Relaxed structures from a DFT study of a free-standing (101) film of 8 cation layers cut from polar orthorhombic (Pca21) HfO2; polar axis c, 1×2 cell, with 1 × (O²⁻ added on the positive face and O²⁻ taken off on the negative face) per 73 Å² cell

They can include metastable forms, forms that only their symmetry keeps from distorting, and reference structures, such as a clean host or a free molecule. Many lattices were held, and may come from another functional. Learned potentials proposed many of the starting structures, and made any amorphous part.

A film (32 Hf and 64 O atoms), relaxed in r2SCAN+rVV10:
96
Lattice="5.0147 0 0 0 14.5163 0 0 0 28.6" pbc="T T F"
O 1.7 5.689 7.014
O 4.33 7.929 7.582
O 1.924 9.324 7.822
O 2.077 2.13 7.922
O 4.355 10.761 7.95
Hf 1.117 7.386 7.996
Hf 1.203 4.117 8.069
O 4.395 3.442 8.169
O 2.126 12.925 8.177
Hf 1.308 0.307 8.375
Hf 1.186 11.138 8.392
O 4.638 13.846 8.35
Hf 3.67 9.17 9.036
O 0.419 5.812 9.172
Hf 3.595 2.291 9.649
O 2.628 7.261 9.637
O 2.26 3.991 9.808
Hf 3.64 12.837 9.781
O 2.637 0.266 9.896
O 0.369 1.343 9.935
O 0.407 8.574 9.884
O 2.626 10.943 9.876
Hf 3.726 5.568 10.13
O 0.213 11.567 10.235
O 4.583 3.837 10.859
Hf 1.374 7.593 11.413
O 2.802 9.131 11.53
O 4.634 13.818 11.542
Hf 1.327 0.343 11.605
O 2.726 2.086 11.605
O 2.353 12.841 11.598
O 2.292 5.57 11.742
O 4.6 6.565 11.708
Hf 1.497 10.866 11.691
Hf 1.332 3.689 11.837
O 0.423 9.269 12.471
O 0.415 1.978 12.626
O 0.419 11.879 13.343
Hf 3.718 12.956 13.256
O 2.325 0.169 13.412
Hf 3.656 5.682 13.384
O 2.256 7.39 13.392
O 2.791 10.948 13.401
O 0.378 4.631 13.501
Hf 3.682 9.021 13.457
Hf 3.671 1.822 13.602
O 2.705 3.692 13.56
O 4.676 0.06 14.264
O 4.611 7.347 14.334
Hf 1.359 11.064 15.06
Hf 1.34 3.802 15.208
O 2.713 5.546 15.242
O 2.29 9.091 15.221
O 4.658 9.98 15.186
O 2.726 12.792 15.16
O 4.626 2.742 15.297
Hf 1.358 7.195 15.316
O 2.296 1.805 15.362
Hf 1.348 14.417 15.383
O 0.377 5.48 16.132
O 0.365 12.675 16.081
Hf 3.673 9.231 16.836
O 0.309 0.784 17.032
Hf 3.66 1.945 16.998
O 0.395 8.107 17.037
O 2.327 10.904 16.956
O 2.303 3.714 17.085
O 2.763 7.245 17.076
O 2.705 14.412 17.138
Hf 3.683 5.304 17.189
Hf 3.657 12.513 17.161
O 4.68 10.76 17.87
O 4.667 3.593 17.969
Hf 1.329 7.33 18.625
Hf 1.3 0.011 18.738
O 2.624 1.799 18.825
O 4.681 6.198 18.839
O 2.765 9.083 18.858
O 2.234 12.532 18.906
O 4.629 13.356 18.901
O 2.294 5.44 18.996
Hf 1.282 10.723 19.15
Hf 1.308 3.486 19.204
O 0.267 1.671 19.691
O 0.523 8.758 19.817
Hf 3.743 5.404 20.503
O 2.227 14.456 20.522
Hf 3.75 9.249 20.595
O 4.906 11.125 20.577
Hf 3.609 12.77 20.574
Hf 3.588 1.452 20.68
O 0.418 4.484 20.719
O 2.91 3.428 20.809
O 2.502 10.82 20.907
O 3.397 7.314 21.164
O 4.386 14.29 21.586

A film (32 Hf and 64 O atoms), relaxed in r2SCAN+rVV10:
96
Lattice="5.0147 0 0 0 14.5163 0 0 0 28.5" pbc="T T F"
O 1.668 13.214 6.976
O 1.935 5.878 7.109
O 4.282 1.036 7.678
O 1.899 2.303 7.788
O 2.162 9.456 7.843
Hf 1.055 0.382 8.023
Hf 1.231 4.231 8.048
O 4.457 10.808 7.978
Hf 1.219 11.58 7.96
Hf 1.478 7.551 8.156
O 4.319 3.921 8.391
O 0.359 13.202 9.074
O 0.529 6.042 9.187
Hf 3.583 2.11 9.253
Hf 3.646 9.642 9.441
O 2.856 7.426 9.534
O 2.591 0.133 9.621
O 0.357 8.571 9.638
O 2.281 11.37 9.678
O 2.209 3.933 9.76
O 0.356 1.41 9.945
Hf 3.786 5.449 10
Hf 3.702 12.935 10.082
O 4.602 11.152 10.687
O 4.56 4.069 11.114
Hf 1.322 7.572 11.344
Hf 1.357 0.387 11.44
O 2.782 1.978 11.437
O 2.689 9.306 11.351
O 2.276 5.623 11.563
O 4.557 6.704 11.618
Hf 1.333 10.952 11.699
O 2.274 12.87 11.689
O 4.585 13.87 11.669
Hf 1.401 3.658 11.757
O 0.397 9.211 12.397
O 0.468 1.984 12.585
Hf 3.712 5.663 13.221
O 2.269 7.424 13.247
Hf 3.651 12.95 13.338
O 2.281 0.177 13.367
O 2.747 3.675 13.42
Hf 3.661 9.029 13.405
O 2.704 10.918 13.402
O 0.358 11.861 13.368
Hf 3.685 1.793 13.488
O 0.481 4.735 13.473
O 4.612 0.072 14.302
O 4.6 7.343 14.256
Hf 1.366 3.799 15.115
O 2.762 5.536 15.109
O 4.627 9.943 15.11
Hf 1.326 11.034 15.069
O 4.633 2.766 15.208
Hf 1.36 7.152 15.211
O 2.273 9.051 15.172
O 2.679 12.776 15.163
O 2.305 1.82 15.279
Hf 1.333 14.447 15.335
O 0.339 12.677 16.046
O 0.427 5.475 16.093
Hf 3.667 9.188 16.781
Hf 3.667 1.954 16.909
O 0.395 8.08 16.944
O 2.323 10.872 16.925
O 0.327 0.813 16.986
O 2.322 3.716 17.001
O 2.762 7.215 16.989
Hf 3.701 5.296 17.095
Hf 3.648 12.502 17.135
O 2.711 14.417 17.08
O 4.687 10.733 17.796
O 4.677 3.586 17.899
Hf 1.326 7.302 18.533
Hf 1.309 0.016 18.681
O 2.641 1.801 18.755
O 4.676 6.188 18.763
O 2.773 9.043 18.793
O 4.632 13.355 18.846
O 2.301 5.428 18.921
O 2.233 12.523 18.855
Hf 1.318 3.482 19.127
Hf 1.289 10.698 19.09
O 0.286 1.669 19.641
O 0.525 8.737 19.731
Hf 3.751 5.392 20.431
Hf 3.76 9.221 20.529
O 4.908 11.111 20.507
Hf 3.617 12.764 20.52
O 2.24 14.453 20.46
Hf 3.598 1.452 20.612
O 0.43 4.48 20.643
O 2.921 3.422 20.748
O 2.507 10.789 20.838
O 3.419 7.296 21.114
O 4.395 14.28 21.524

A film (32 Hf and 64 O atoms), relaxed in r2SCAN+rVV10:
96
Lattice="5.0147 0 0 0 14.5163 0 0 0 28.5" pbc="T T F"
O 1.593 13.431 7.003
O 4.172 8.598 7.628
O 4.986 2.252 7.779
O 2.661 5.197 7.84
O 1.796 9.77 7.819
O 2.435 2.22 7.93
Hf 1.129 11.782 8.019
Hf 1.258 0.583 8.138
Hf 0.878 7.948 8.129
Hf 1.181 3.953 8.297
O 4.213 11.432 8.266
O 0.236 5.949 8.486
Hf 3.493 9.636 9.263
O 0.562 13.42 9.28
O 2.867 0.172 9.518
Hf 3.728 2.157 9.506
Hf 3.545 5.659 9.6
O 2.497 7.5 9.562
O 2.175 11.352 9.727
O 2.431 3.801 9.878
O 0.247 8.672 9.885
O 0.546 1.347 9.979
Hf 3.789 12.815 10.016
O 4.906 3.919 10.07
O 4.577 11.18 10.837
Hf 1.396 0.253 11.446
O 4.62 6.522 11.397
Hf 1.329 7.598 11.366
O 2.726 9.319 11.354
O 2.826 1.927 11.503
O 2.275 5.6 11.484
O 2.338 12.868 11.64
Hf 1.38 3.608 11.679
Hf 1.36 10.943 11.693
O 4.6 13.891 11.693
O 0.429 1.991 12.498
O 0.452 9.232 12.485
Hf 3.674 5.713 13.103
O 2.314 7.433 13.218
O 2.728 3.692 13.329
O 0.364 4.609 13.252
Hf 3.683 12.946 13.313
O 2.263 0.152 13.375
Hf 3.673 9.08 13.364
O 2.733 10.953 13.401
O 0.415 11.92 13.399
Hf 3.68 1.779 13.491
O 4.646 7.32 14.118
O 4.606 0.095 14.312
Hf 1.349 3.815 15.015
O 2.715 5.554 15.02
O 2.291 9.065 15.142
O 4.639 9.955 15.106
Hf 1.341 11.049 15.058
O 2.284 1.841 15.235
O 4.616 2.793 15.17
Hf 1.358 7.18 15.164
O 2.709 12.778 15.166
Hf 1.336 14.438 15.326
O 0.38 5.469 15.956
O 0.36 12.693 16.064
Hf 3.667 9.202 16.76
Hf 3.653 1.973 16.871
O 2.296 3.74 16.92
O 2.753 7.216 16.941
O 0.384 8.068 16.894
O 2.319 10.874 16.922
O 0.323 0.846 16.963
Hf 3.686 5.302 17.021
Hf 3.646 12.514 17.118
O 2.71 14.441 17.059
O 4.682 10.741 17.78
O 4.654 3.61 17.856
Hf 1.322 7.309 18.494
Hf 1.3 0.039 18.652
O 2.63 1.834 18.717
O 4.673 6.189 18.693
O 2.768 9.042 18.763
O 2.23 12.543 18.833
O 4.628 13.378 18.827
O 2.293 5.437 18.865
Hf 1.302 3.502 19.076
Hf 1.291 10.713 19.064
O 0.277 1.694 19.608
O 0.518 8.746 19.688
Hf 3.745 5.402 20.373
O 2.235 14.481 20.427
Hf 3.759 9.231 20.495
O 4.905 11.128 20.481
Hf 3.615 12.786 20.496
Hf 3.589 1.478 20.578
O 0.427 4.501 20.595
O 2.914 3.446 20.709
O 2.504 10.795 20.807
O 3.416 7.3 21.065
O 4.387 14.306 21.497
